Relaxed structures from a DFT study of CH2CCH adsorbed on Si-terminated TaSi2(10-12)

They can include metastable forms and reference structures, such as a clean host or a free molecule. Learned potentials proposed many of the starting structures, and made any amorphous part.

A slab (C3H3Si60Ta27), relaxed in rev-vdW-DF2 with the first 45 atoms held:
93
Lattice="14.3049 0 0 -4.6427 10.6756 0 0 0 22.5" pbc="T T F"
Si 10.787 1.638 6
Si 6.519 2.264 6.038
Si -0.298 5.197 6
Si 9.74 5.822 6.038
Si 2.923 8.755 6
Si -1.344 9.381 6.038
Si 13.721 0.529 6.488
Si 2.636 4.087 6.488
Si 5.857 7.646 6.488
Ta 8.317 0.564 6.88
Si 4.068 1.101 6.86
Ta 11.538 4.123 6.88
Si 7.289 4.66 6.86
Ta 0.454 7.681 6.88
Si 10.509 8.218 6.86
Ta 0.257 3.004 7.31
Ta 3.478 6.563 7.31
Ta 6.698 10.121 7.31
Ta 1.67 0.107 7.74
Ta 4.891 3.665 7.74
Ta 8.112 7.224 7.74
Si 9.069 3.049 7.759
Si -2.015 6.607 7.759
Si 1.205 10.166 7.759
Si 12.182 1.921 8.132
Si 1.098 5.48 8.132
Si 4.319 9.038 8.132
Si 6.761 2.045 8.581
Si 2.493 2.671 8.62
Si 9.981 5.604 8.581
Si 5.714 6.229 8.62
Si -1.103 9.162 8.581
Si 8.935 9.788 8.62
Si 9.695 0.936 9.069
Si -1.389 4.494 9.069
Si 1.831 8.053 9.069
Si 0.042 1.508 9.442
Si 3.263 5.067 9.442
Si 6.483 8.625 9.442
Ta 4.291 0.971 9.461
Ta 7.512 4.53 9.461
Ta 10.733 8.088 9.461
Ta 10.536 3.411 9.891
Ta -0.548 6.97 9.891
Ta 2.672 10.528 9.891
Ta 11.946 0.516 10.295
Ta 0.854 4.076 10.329
Si 8.279 7.002 10.309
Ta 4.083 7.62 10.307
Si -2.824 10.556 10.306
Si 5.059 3.453 10.357
Si 8.194 2.301 10.688
Si 11.396 5.876 10.692
Si 0.326 9.437 10.695
Si 2.749 2.44 11.098
Si 5.982 6.053 11.147
Si 12.775 3.071 11.168
Si 1.711 6.623 11.25
Si 4.904 10.194 11.169
Si 9.162 9.597 11.251
Si 5.631 1.385 11.744
Si 8.866 4.897 11.705
Si -2.203 8.462 11.711
Ta 3.519 4.904 12.012
Ta 6.757 8.557 12.022
Ta 0.319 1.431 12.06
Si -0.783 5.495 12.114
Si 10.396 1.94 12.205
Si 2.542 9.015 12.26
Ta 3.313 0.183 12.371
Ta 9.777 7.353 12.379
Ta 6.484 3.92 12.472
Ta 11.114 4.471 12.842
Ta 0.057 8 12.823
Si 12.226 0.338 12.923
Ta 7.905 0.937 12.852
Si 4.49 7.561 12.925
Si 1.087 3.914 12.994
Si 7.45 6.291 13.19
Si -3.708 9.759 13.238
Si 3.071 2.492 13.443
Si 12.847 2.755 13.584
Si 8.847 3.322 13.642
Si -2.209 6.859 13.629
Si 5.109 9.995 13.596
Si 1.02 10.38 13.628
C 5.051 4.875 13.839
Si 1.559 6.12 13.828
C 4.183 6 13.972
H 5.017 4.182 14.712
C 3.093 6.101 15.022
H 3.07 5.206 15.667
H 3.14 7.003 15.651

A slab (C3H3Si60Ta27), relaxed in rev-vdW-DF2 with the first 45 atoms held:
93
Lattice="14.3049 0 0 -4.6427 10.6756 0 0 0 22.5" pbc="T T F"
Si 10.787 1.638 6
Si 6.519 2.264 6.038
Si -0.298 5.197 6
Si 9.74 5.822 6.038
Si 2.923 8.755 6
Si -1.344 9.381 6.038
Si 13.721 0.529 6.488
Si 2.636 4.087 6.488
Si 5.857 7.646 6.488
Ta 8.317 0.564 6.88
Si 4.068 1.101 6.86
Ta 11.538 4.123 6.88
Si 7.289 4.66 6.86
Ta 0.454 7.681 6.88
Si 10.509 8.218 6.86
Ta 0.257 3.004 7.31
Ta 3.478 6.563 7.31
Ta 6.698 10.121 7.31
Ta 1.67 0.107 7.74
Ta 4.891 3.665 7.74
Ta 8.112 7.224 7.74
Si 9.069 3.049 7.759
Si -2.015 6.607 7.759
Si 1.205 10.166 7.759
Si 12.182 1.921 8.132
Si 1.098 5.48 8.132
Si 4.319 9.038 8.132
Si 6.761 2.045 8.581
Si 2.493 2.671 8.62
Si 9.981 5.604 8.581
Si 5.714 6.229 8.62
Si -1.103 9.162 8.581
Si 8.935 9.788 8.62
Si 9.695 0.936 9.069
Si -1.389 4.494 9.069
Si 1.831 8.053 9.069
Si 0.042 1.508 9.442
Si 3.263 5.067 9.442
Si 6.483 8.625 9.442
Ta 4.291 0.971 9.461
Ta 7.512 4.53 9.461
Ta 10.733 8.088 9.461
Ta 10.536 3.411 9.891
Ta -0.548 6.97 9.891
Ta 2.672 10.528 9.891
Ta 11.962 0.522 10.331
Si 5.047 3.441 10.31
Ta 0.87 4.084 10.303
Si 8.257 6.994 10.299
Ta 4.083 7.633 10.293
Si -2.816 10.586 10.318
Si 8.176 2.325 10.697
Si 11.402 5.871 10.667
Si 0.316 9.439 10.694
Si 1.694 6.644 11.149
Si 12.767 3.06 11.23
Si 4.908 10.207 11.169
Si 2.689 2.446 11.259
Si 5.9 5.992 11.259
Si 9.134 9.572 11.311
Si 5.635 1.365 11.72
Si 8.848 4.897 11.723
Si -2.196 8.431 11.68
Ta 3.483 4.961 12.03
Ta 6.687 8.486 11.992
Ta 0.286 1.412 12.058
Si -0.722 5.565 12.123
Si 2.52 9.06 12.191
Si 10.401 1.945 12.286
Ta 9.766 7.304 12.334
Ta 3.327 0.211 12.397
Ta 6.532 3.777 12.393
Ta 7.898 0.919 12.834
Ta 11.131 4.513 12.812
Ta 0.032 8.053 12.847
Si 1.082 4.03 12.918
Si 4.319 7.424 12.926
Si 11.955 0.157 12.986
Si 4.116 2.656 13.247
Si 7.37 6.227 13.23
Si -3.623 9.766 13.261
Si 8.86 3.325 13.648
Si 1.82 6.397 13.571
Si -2.247 6.887 13.636
Si 4.924 9.782 13.59
Si 1.002 10.445 13.624
Si -1.126 3.265 13.726
C 13.429 0.406 14.147
C -0.423 1.703 14.413
C 9.497 9.922 14.784
H 8.878 9.029 14.944
H 0.402 1.82 15.134
H -4.287 10.203 15.712

A slab (C3H3Si60Ta27), relaxed in rev-vdW-DF2 with the first 45 atoms held:
93
Lattice="14.3049 0 0 -4.6427 10.6756 0 0 0 22.5" pbc="T T F"
Si 10.787 1.638 6
Si 6.519 2.264 6.038
Si -0.298 5.197 6
Si 9.74 5.822 6.038
Si 2.923 8.755 6
Si -1.344 9.381 6.038
Si 13.721 0.529 6.488
Si 2.636 4.087 6.488
Si 5.857 7.646 6.488
Ta 8.317 0.564 6.88
Si 4.068 1.101 6.86
Ta 11.538 4.123 6.88
Si 7.289 4.66 6.86
Ta 0.454 7.681 6.88
Si 10.509 8.218 6.86
Ta 0.257 3.004 7.31
Ta 3.478 6.563 7.31
Ta 6.698 10.121 7.31
Ta 1.67 0.107 7.74
Ta 4.891 3.665 7.74
Ta 8.112 7.224 7.74
Si 9.069 3.049 7.759
Si -2.015 6.607 7.759
Si 1.205 10.166 7.759
Si 12.182 1.921 8.132
Si 1.098 5.48 8.132
Si 4.319 9.038 8.132
Si 6.761 2.045 8.581
Si 2.493 2.671 8.62
Si 9.981 5.604 8.581
Si 5.714 6.229 8.62
Si -1.103 9.162 8.581
Si 8.935 9.788 8.62
Si 9.695 0.936 9.069
Si -1.389 4.494 9.069
Si 1.831 8.053 9.069
Si 0.042 1.508 9.442
Si 3.263 5.067 9.442
Si 6.483 8.625 9.442
Ta 4.291 0.971 9.461
Ta 7.512 4.53 9.461
Ta 10.733 8.088 9.461
Ta 10.536 3.411 9.891
Ta -0.548 6.97 9.891
Ta 2.672 10.528 9.891
Ta 11.952 0.505 10.3
Si 5.032 3.437 10.293
Ta 0.859 4.072 10.297
Si 8.278 7.002 10.347
Ta 4.076 7.637 10.292
Si -2.822 10.557 10.317
Si 8.186 2.311 10.699
Si 11.394 5.886 10.705
Si 0.315 9.444 10.69
Si 12.767 3.066 11.167
Si 5.908 6.023 11.209
Si 1.695 6.637 11.158
Si 4.914 10.191 11.179
Si 2.692 2.452 11.263
Si 9.127 9.543 11.28
Si 8.881 4.887 11.636
Si 5.653 1.351 11.714
Si -2.207 8.453 11.71
Ta 0.269 1.411 12.029
Ta 3.514 4.964 12.013
Ta 6.723 8.501 12.035
Si -0.681 5.481 12.184
Si 2.546 9.042 12.219
Si 10.362 1.974 12.259
Ta 6.507 3.803 12.343
Ta 3.333 0.222 12.386
Ta 9.77 7.33 12.519
Ta 7.915 0.914 12.842
Ta 0.07 8.031 12.827
Si 12.18 0.266 12.938
Si 1.116 3.847 12.935
Ta 11.114 4.527 12.881
Si 4.335 7.378 12.941
Si 4.169 2.665 13.226
Si -3.654 9.824 13.195
Si 7.38 6.191 13.312
Si 12.792 2.711 13.575
Si 1.733 6.232 13.563
Si -2.115 6.893 13.63
Si 4.89 9.751 13.585
Si 1.011 10.434 13.628
Si 8.677 3.331 13.693
C 8.919 6.026 14.456
C 9.586 4.715 14.598
C 9.361 7.228 15.018
H 8.667 8.065 15.113
H 10.016 4.504 15.587
H 10.228 7.256 15.685

A slab (C3H3Si60Ta27), relaxed in rev-vdW-DF2 with the first 45 atoms held:
93
Lattice="14.3049 0 0 -4.6427 10.6756 0 0 0 22.5" pbc="T T F"
Si 10.787 1.638 6
Si 6.519 2.264 6.038
Si -0.298 5.197 6
Si 9.74 5.822 6.038
Si 2.923 8.755 6
Si -1.344 9.381 6.038
Si 13.721 0.529 6.488
Si 2.636 4.087 6.488
Si 5.857 7.646 6.488
Ta 8.317 0.564 6.88
Si 4.068 1.101 6.86
Ta 11.538 4.123 6.88
Si 7.289 4.66 6.86
Ta 0.454 7.681 6.88
Si 10.509 8.218 6.86
Ta 0.257 3.004 7.31
Ta 3.478 6.563 7.31
Ta 6.698 10.121 7.31
Ta 1.67 0.107 7.74
Ta 4.891 3.665 7.74
Ta 8.112 7.224 7.74
Si 9.069 3.049 7.759
Si -2.015 6.607 7.759
Si 1.205 10.166 7.759
Si 12.182 1.921 8.132
Si 1.098 5.48 8.132
Si 4.319 9.038 8.132
Si 6.761 2.045 8.581
Si 2.493 2.671 8.62
Si 9.981 5.604 8.581
Si 5.714 6.229 8.62
Si -1.103 9.162 8.581
Si 8.935 9.788 8.62
Si 9.695 0.936 9.069
Si -1.389 4.494 9.069
Si 1.831 8.053 9.069
Si 0.042 1.508 9.442
Si 3.263 5.067 9.442
Si 6.483 8.625 9.442
Ta 4.291 0.971 9.461
Ta 7.512 4.53 9.461
Ta 10.733 8.088 9.461
Ta 10.536 3.411 9.891
Ta -0.548 6.97 9.891
Ta 2.672 10.528 9.891
Ta 11.942 0.497 10.331
Si 5.043 3.438 10.303
Ta 0.861 4.069 10.296
Si 8.268 7.016 10.349
Ta 4.084 7.622 10.342
Si -2.805 10.553 10.31
Si 8.186 2.329 10.697
Si 11.417 5.856 10.677
Si 0.313 9.442 10.699
Si 5.99 6.012 11.141
Si 2.712 2.459 11.238
Si 12.764 3.067 11.173
Si 1.702 6.64 11.177
Si 9.199 9.606 11.161
Si 4.909 10.219 11.206
Si 5.641 1.351 11.721
Si 8.855 4.944 11.731
Si -2.205 8.447 11.696
Ta 0.314 1.431 12.026
Ta 3.508 4.956 12.041
Ta 6.721 8.51 11.989
Si 2.493 9.062 12.14
Si -0.688 5.494 12.203
Si 10.402 1.906 12.274
Ta 3.328 0.226 12.386
Ta 6.524 3.769 12.375
Ta 9.724 7.449 12.444
Ta 7.908 0.907 12.827
Ta 11.124 4.494 12.848
Ta 0.041 8.025 12.846
Si 1.112 3.869 12.926
Si 12.38 0.367 12.962
Si 4.458 7.274 13.042
Si 4.127 2.641 13.234
Si -3.615 9.821 13.19
Si 6.57 6.078 13.547
Si 12.948 2.848 13.593
Si 8.858 3.31 13.626
Si 1.72 6.248 13.582
Si -2.233 6.877 13.636
Si 4.628 9.561 13.587
Si 0.997 10.415 13.619
C 8.182 8.227 13.833
C 7.486 9.46 13.993
C 7.78 7.061 14.73
H 6.887 9.609 14.907
H 8.611 6.378 14.982
H 7.296 7.38 15.672

A slab (C3H3Si60Ta27), relaxed in rev-vdW-DF2 with the first 45 atoms held:
93
Lattice="14.3049 0 0 -4.6427 10.6756 0 0 0 22.5" pbc="T T F"
Si 10.787 1.638 6
Si 6.519 2.264 6.038
Si -0.298 5.197 6
Si 9.74 5.822 6.038
Si 2.923 8.755 6
Si -1.344 9.381 6.038
Si 13.721 0.529 6.488
Si 2.636 4.087 6.488
Si 5.857 7.646 6.488
Ta 8.317 0.564 6.88
Si 4.068 1.101 6.86
Ta 11.538 4.123 6.88
Si 7.289 4.66 6.86
Ta 0.454 7.681 6.88
Si 10.509 8.218 6.86
Ta 0.257 3.004 7.31
Ta 3.478 6.563 7.31
Ta 6.698 10.121 7.31
Ta 1.67 0.107 7.74
Ta 4.891 3.665 7.74
Ta 8.112 7.224 7.74
Si 9.069 3.049 7.759
Si -2.015 6.607 7.759
Si 1.205 10.166 7.759
Si 12.182 1.921 8.132
Si 1.098 5.48 8.132
Si 4.319 9.038 8.132
Si 6.761 2.045 8.581
Si 2.493 2.671 8.62
Si 9.981 5.604 8.581
Si 5.714 6.229 8.62
Si -1.103 9.162 8.581
Si 8.935 9.788 8.62
Si 9.695 0.936 9.069
Si -1.389 4.494 9.069
Si 1.831 8.053 9.069
Si 0.042 1.508 9.442
Si 3.263 5.067 9.442
Si 6.483 8.625 9.442
Ta 4.291 0.971 9.461
Ta 7.512 4.53 9.461
Ta 10.733 8.088 9.461
Ta 10.536 3.411 9.891
Ta -0.548 6.97 9.891
Ta 2.672 10.528 9.891
Ta 11.949 0.519 10.3
Si 5.051 3.453 10.32
Ta 0.873 4.073 10.305
Si 8.262 6.997 10.308
Ta 4.089 7.623 10.29
Si -2.809 10.562 10.319
Si 8.181 2.328 10.678
Si 11.394 5.888 10.69
Si 0.315 9.427 10.716
Si 12.782 3.089 11.171
Si 1.689 6.65 11.178
Si 9.13 9.563 11.201
Si 4.93 10.2 11.164
Si 2.723 2.444 11.282
Si 5.926 6.013 11.258
Si 5.625 1.369 11.734
Si 8.867 4.927 11.716
Si -2.238 8.463 11.687
Ta 0.281 1.413 12.018
Ta 3.487 4.975 12.029
Ta 6.727 8.516 12.03
Si 10.431 1.923 12.201
Si -0.665 5.469 12.194
Si 2.584 9.018 12.168
Ta 6.557 3.788 12.398
Ta 9.754 7.353 12.382
Ta 3.311 0.156 12.504
Ta 7.954 0.943 12.807
Ta 11.134 4.466 12.828
Si 12.241 0.247 12.944
Si 1.117 3.837 12.945
Si 4.359 7.387 12.931
Ta 0.014 8.081 12.904
Si -3.85 9.797 13.219
Si 4.227 2.827 13.31
Si 7.356 6.218 13.26
Si 12.717 2.61 13.573
Si 8.887 3.305 13.598
Si 1.681 6.242 13.589
Si -2.242 6.794 13.562
Si 4.922 9.789 13.57
Si 1.178 10.489 13.649
C 3.561 1.515 14.462
C 4.236 0.276 14.581
C -1.078 9.685 14.714
H 2.607 1.661 14.985
H -0.404 8.826 14.988
H -2.041 9.581 15.228
